Relaxed structures: I41md NbAs(001) on Pnma Sr3GeO(100)

6 cells of NbAs(001) on 1 of Sr3GeO(100), with [010] along [001]; the film is strained by +3.2% and −2.8% in the plane and +0.1% along its normal. The learned potential PET-MAD placed the film on the substrate, for up to three pairs of terminations. DFT then relaxed up to 6 Å on each side of the interface, with the rest of the substrate held and the rest of the film rigid, and the same atoms of each slab alone.

The interface (24 As, 14 Ge, 24 Nb, 14 O and 42 Sr atoms), relaxed in r2SCAN+rVV10:
118
Lattice="7.1282 0 0 0 10.0686 0 0 0 50.4" pbc="T T F"
Sr 1.279 0.061 7.376
Sr 1.278 4.978 7.374
Sr 3.939 2.519 8.451
O 3.374 0.057 8.672
O 3.373 4.974 8.669
Sr 3.493 7.553 8.704
Ge 0.22 7.553 8.794
Ge 0.11 2.516 8.901
Sr 5.58 5.208 10.125
Sr 5.577 9.895 10.126
Sr 2.047 0.258 10.738
Sr 2.046 4.777 10.736
Ge 3.642 7.553 12.088
O 7.118 0.014 12.226
Sr 6.74 2.518 12.218
O 7.119 5.019 12.225
Sr 0.336 7.552 12.199
Ge 3.582 2.519 12.4
Sr 5.174 5.329 13.822
Sr 5.174 9.774 13.822
Sr 1.61 0.295 14.164
Sr 1.61 4.74 14.164
Sr 3.969 2.517 15.727
Ge 7.101 7.551 15.655
O 3.564 0 15.772
O 3.564 5.034 15.772
Sr 3.159 7.551 15.817
Ge 0.027 2.517 15.89
Sr 5.518 5.329 17.381
Sr 5.518 9.774 17.381
Sr 1.954 0.295 17.723
Sr 1.954 4.74 17.723
Ge 3.591 7.551 19.214
O 0 0 19.331
Sr 6.723 2.517 19.286
O 0 5.034 19.331
Ge 3.537 2.517 19.448
Sr 0.405 7.551 19.376
Sr 5.174 5.329 20.939
Sr 5.174 9.774 20.939
Sr 1.61 0.295 21.281
Sr 1.61 4.74 21.281
Sr 3.969 2.517 22.844
Ge 7.101 7.551 22.772
O 3.564 0 22.889
O 3.564 5.034 22.889
Sr 3.159 7.551 22.934
Ge 0.027 2.517 23.006
Sr 5.518 5.329 24.497
Sr 5.518 9.774 24.497
Sr 1.954 0.295 24.839
Sr 1.954 4.74 24.839
Ge 3.551 7.551 26.148
Sr 6.763 2.517 26.326
O 7.113 0.031 26.481
O 7.113 5.002 26.48
Sr 0.423 7.55 26.518
Ge 3.527 2.516 26.597
Sr 4.934 5.345 27.84
Sr 4.934 9.756 27.84
Sr 1.514 0.271 28.682
Sr 1.515 4.757 28.683
Ge 7.106 7.547 29.709
O 3.641 5.066 29.799
O 3.641 10.031 29.799
Sr 3.012 7.549 30.417
Sr 3.596 2.513 30.461
Ge 0.289 2.51 31.077
Sr 5.643 5.355 31.171
Sr 5.642 9.737 31.172
Nb 0.812 0.911 33.265
Nb 0.811 4.101 33.266
Nb 0.736 7.539 33.269
Nb 4.3 0.879 33.722
Nb 4.3 4.13 33.719
Nb 4.365 7.541 33.689
As 6.22 5.815 34.22
As 2.471 5.874 34.232
As 2.469 9.205 34.231
As 6.222 9.264 34.22
As 6.204 2.505 34.331
As 2.456 2.506 34.39
Nb 6.11 7.54 36.245
Nb 2.529 0.81 36.339
Nb 6.122 0.821 36.309
Nb 2.529 4.201 36.339
Nb 6.122 4.19 36.309
Nb 2.52 7.54 36.293
As 0.758 2.505 37.288
As 4.322 2.505 37.288
As 0.749 5.875 37.269
As 4.326 5.875 37.269
As 0.749 9.204 37.269
As 4.326 9.204 37.269
Nb 2.538 2.505 39.207
Nb 6.102 2.505 39.207
Nb 2.538 5.861 39.207
Nb 6.102 5.861 39.207
Nb 2.538 9.217 39.207
Nb 6.102 9.217 39.207
As 0.756 0.826 40.198
As 4.321 0.826 40.198
As 0.756 4.183 40.198
As 4.321 4.183 40.198
As 0.756 7.539 40.198
As 4.321 7.539 40.198
Nb 0.757 2.505 42.221
Nb 4.321 2.505 42.221
Nb 0.757 5.861 42.221
Nb 4.321 5.861 42.221
Nb 0.757 9.217 42.221
Nb 4.321 9.217 42.221
As 2.536 0.827 43.133
As 6.1 0.827 43.133
As 2.536 4.184 43.133
As 6.1 4.184 43.133
As 2.536 7.54 43.133
As 6.1 7.54 43.133

The strained slab of I41md NbAs(001) alone (24 As and 24 Nb atoms), relaxed in r2SCAN+rVV10:
48
Lattice="7.1282 0 0 0 10.0686 0 0 0 22.4" pbc="T T F"
Nb 0.771 0.824 6.25
Nb 4.335 0.824 6.251
Nb 0.771 4.181 6.25
Nb 4.335 4.181 6.251
Nb 0.771 7.537 6.25
Nb 4.335 7.537 6.251
As 2.553 2.502 7.053
As 6.117 2.502 7.052
As 2.553 5.859 7.053
As 6.117 5.859 7.052
As 2.553 9.215 7.053
As 6.117 9.215 7.052
Nb 2.553 0.824 9.055
Nb 6.118 0.824 9.054
Nb 2.553 4.181 9.055
Nb 6.118 4.181 9.054
Nb 2.553 7.537 9.055
Nb 6.118 7.537 9.054
As 0.771 2.502 10.029
As 4.335 2.502 10.029
As 0.771 5.859 10.029
As 4.335 5.859 10.029
As 0.771 9.215 10.029
As 4.335 9.215 10.029
Nb 2.553 2.502 11.961
Nb 6.117 2.502 11.961
Nb 2.553 5.859 11.961
Nb 6.117 5.859 11.961
Nb 2.553 9.215 11.961
Nb 6.117 9.215 11.961
As 0.771 0.824 12.952
As 4.335 0.824 12.952
As 0.771 4.18 12.952
As 4.335 4.18 12.952
As 0.771 7.536 12.952
As 4.335 7.536 12.952
Nb 0.772 2.502 14.974
Nb 4.336 2.502 14.974
Nb 0.772 5.858 14.974
Nb 4.336 5.858 14.974
Nb 0.772 9.214 14.974
Nb 4.336 9.214 14.974
As 2.551 0.825 15.886
As 6.115 0.825 15.886
As 2.551 4.181 15.886
As 6.115 4.181 15.886
As 2.551 7.537 15.886
As 6.115 7.537 15.886

The interface (24 As, 14 Ge, 24 Nb, 14 O and 42 Sr atoms), relaxed in r2SCAN+rVV10:
118
Lattice="7.1282 0 0 0 10.0686 0 0 0 50.4" pbc="T T F"
Sr 6.179 5.039 7.531
Sr 1.11 0.029 7.588
Sr 3.781 2.507 8.748
Sr 3.358 7.479 8.726
O 4.014 5.009 8.764
O 3.233 10.053 8.837
Ge 0.01 2.479 9.081
Ge 0.103 7.492 9.052
Sr 5.468 9.826 10.347
Sr 1.79 4.812 10.594
Sr 5.325 5.294 10.761
Sr 1.973 0.207 10.924
Ge 3.589 7.576 12.332
Sr 6.764 2.494 12.398
Ge 3.527 2.583 12.519
O 0.009 5.019 12.461
Sr 0.384 7.553 12.464
O 7.096 10.065 12.453
Sr 5.174 5.329 14.041
Sr 5.174 9.774 14.041
Sr 1.61 0.295 14.383
Sr 1.61 4.74 14.383
Sr 3.969 2.517 15.946
Ge 7.101 7.551 15.874
O 3.564 0 15.991
O 3.564 5.034 15.991
Sr 3.159 7.551 16.036
Ge 0.027 2.517 16.108
Sr 5.518 5.329 17.599
Sr 5.518 9.774 17.599
Sr 1.954 0.295 17.941
Sr 1.954 4.74 17.941
Ge 3.591 7.551 19.432
O 0 0 19.549
Sr 6.723 2.517 19.504
O 0 5.034 19.549
Sr 0.405 7.551 19.594
Ge 3.537 2.517 19.666
Sr 5.174 5.329 21.157
Sr 5.174 9.774 21.157
Sr 1.61 0.295 21.499
Sr 1.61 4.74 21.499
Ge 7.101 7.551 22.99
O 3.564 0 23.107
Sr 3.969 2.517 23.062
O 3.564 5.034 23.107
Ge 0.027 2.517 23.225
Sr 3.159 7.551 23.152
Sr 5.518 5.329 24.716
Sr 5.518 9.774 24.716
Sr 1.954 0.295 25.058
Sr 1.954 4.74 25.058
O 0.009 0.004 26.62
Ge 3.589 7.369 26.592
Sr 6.784 2.549 26.732
Ge 3.558 2.539 26.752
O 0.087 5.043 26.778
Sr 0.345 7.557 26.767
Sr 4.971 9.838 27.929
Sr 2.01 4.878 28.318
Sr 1.522 0.207 28.75
Sr 5.496 5.248 28.776
O 3.644 0.018 29.802
Ge 0.058 7.676 30.157
Ge 0.037 2.551 30.262
Sr 3.602 2.48 30.437
Sr 3.334 7.711 30.458
O 3.538 5.08 30.805
Sr 5.613 0.013 31.121
Sr 1.125 5.114 31.427
Nb 0.306 2.049 33.021
Nb 4.037 5.09 32.955
Nb 0.318 8.155 33.061
Nb 3.794 1.545 33.571
Nb 3.792 8.645 33.568
As 1.775 0.066 34.007
As 2.208 3.501 34.048
As 2.209 6.689 34.048
As 5.887 0.058 34.114
As 5.477 3.322 34.122
Nb 0.131 5.095 34.077
As 5.478 6.872 34.118
Nb 2.127 1.744 36.099
Nb 2.127 8.45 36.098
Nb 5.715 1.728 36.157
Nb 2.192 5.096 36.193
Nb 5.655 5.097 36.225
Nb 5.716 8.462 36.159
As 0.372 0.063 37.133
As 3.902 0.062 37.112
As 0.36 3.415 37.131
As 3.908 3.374 37.141
As 0.361 6.778 37.13
As 3.907 6.818 37.141
Nb 2.136 0.063 39.063
Nb 5.7 0.063 39.063
Nb 2.136 3.419 39.063
Nb 5.7 3.419 39.063
Nb 2.136 6.775 39.063
Nb 5.7 6.775 39.063
As 0.354 1.74 40.054
As 3.919 1.74 40.054
As 0.354 5.096 40.054
As 3.919 5.096 40.054
As 0.354 8.452 40.054
As 3.919 8.452 40.054
Nb 0.355 0.062 42.076
Nb 3.919 0.062 42.076
Nb 0.355 3.418 42.076
Nb 3.919 3.418 42.076
Nb 0.355 6.774 42.076
Nb 3.919 6.774 42.076
As 2.134 1.741 42.988
As 5.698 1.741 42.988
As 2.134 5.097 42.988
As 5.698 5.097 42.988
As 2.134 8.454 42.988
As 5.698 8.454 42.988
